Relaxed crystal structures

BeMoO4 (P63), relaxed in r2SCAN:
{"group": "P6_3", "cell": {"a": 5.501, "c": 8.977}, "sites": [["Be", "2b", "1/3", "2/3", 0.06], ["Mo", "2b", "1/3", "2/3", 0.4354], ["O", "2b", "1/3", "2/3", 0.2398], ["O", "6c", 0.5097, 0.5238, 0.0002]]}

ZnMoO4 (P3121), relaxed in r2SCAN:
{"group": "P3_121", "cell": {"a": 5.5, "c": 12.134}, "sites": [["Zn", "3a", 0.4523, 0, "1/3"], ["Mo", "3b", 0.4479, 0, "5/6"], ["O", "6c", 0.422, 0.3084, 0.3902], ["O", "6c", 0.4036, 0.2787, 0.8806]]}

MgMn2MoO6 (R3), relaxed in r2SCAN:
{"group": "R3", "cell": {"a": 5.207, "c": 13.863}, "sites": [["Mo", "3a", 0, 0, 0.993], ["Mg", "3a", 0, 0, 0.495], ["Mn", "3a", 0, 0, 0.2713], ["Mn", "3a", 0, 0, 0.7851], ["O", "9b", 0.0333, 0.329, 0.0596], ["O", "9b", 0.6333, 0.9445, 0.5634]]}

CuTaMoO6 (R3), relaxed in r2SCAN:
{"group": "R3", "cell": {"a": 5.182, "c": 13.788}, "sites": [["Mo", "3a", 0, 0, 0.018], ["Ta", "3a", 0, 0, 0.5171], ["Cu", "3a", 0, 0, 0.2526], ["O", "9b", 0.6208, 0.0064, 0.2542], ["O", "9b", 0.4113, -0.0024, 0.7509]]}

Mg2MnMoO6 (R3), relaxed in r2SCAN:
{"group": "R3", "cell": {"a": 5.195, "c": 13.758}, "sites": [["Mo", "3a", 0, 0, 0.993], ["Mg", "3a", 0, 0, 0.4944], ["Mn", "3a", 0, 0, 0.2682], ["Mg", "3a", 0, 0, 0.7866], ["O", "9b", 0.0294, 0.3268, 0.0586], ["O", "9b", 0.6314, 0.9427, 0.5622]]}

MgMn2MoO6 (R3), relaxed in r2SCAN:
{"group": "R3", "cell": {"a": 5.17, "c": 14.047}, "sites": [["Mo", "3a", 0, 0, 0.993], ["Mn", "3a", 0, 0, 0.5028], ["Mg", "3a", 0, 0, 0.2866], ["Mn", "3a", 0, 0, 0.7874], ["O", "9b", 0.035, 0.3358, 0.0555], ["O", "9b", 0.6267, 0.9588, 0.5635]]}

Mn3MoO6 (R3), relaxed in r2SCAN:
{"group": "R3", "cell": {"a": 5.239, "c": 14}, "sites": [["Mo", "3a", 0, 0, 0.993], ["Mn", "3a", 0, 0, 0.4985], ["Mn", "3a", 0, 0, 0.273], ["Mn", "3a", 0, 0, 0.7835], ["O", "9b", 0.0313, 0.3292, 0.0561], ["O", "9b", 0.6295, 0.9462, 0.5618]]}
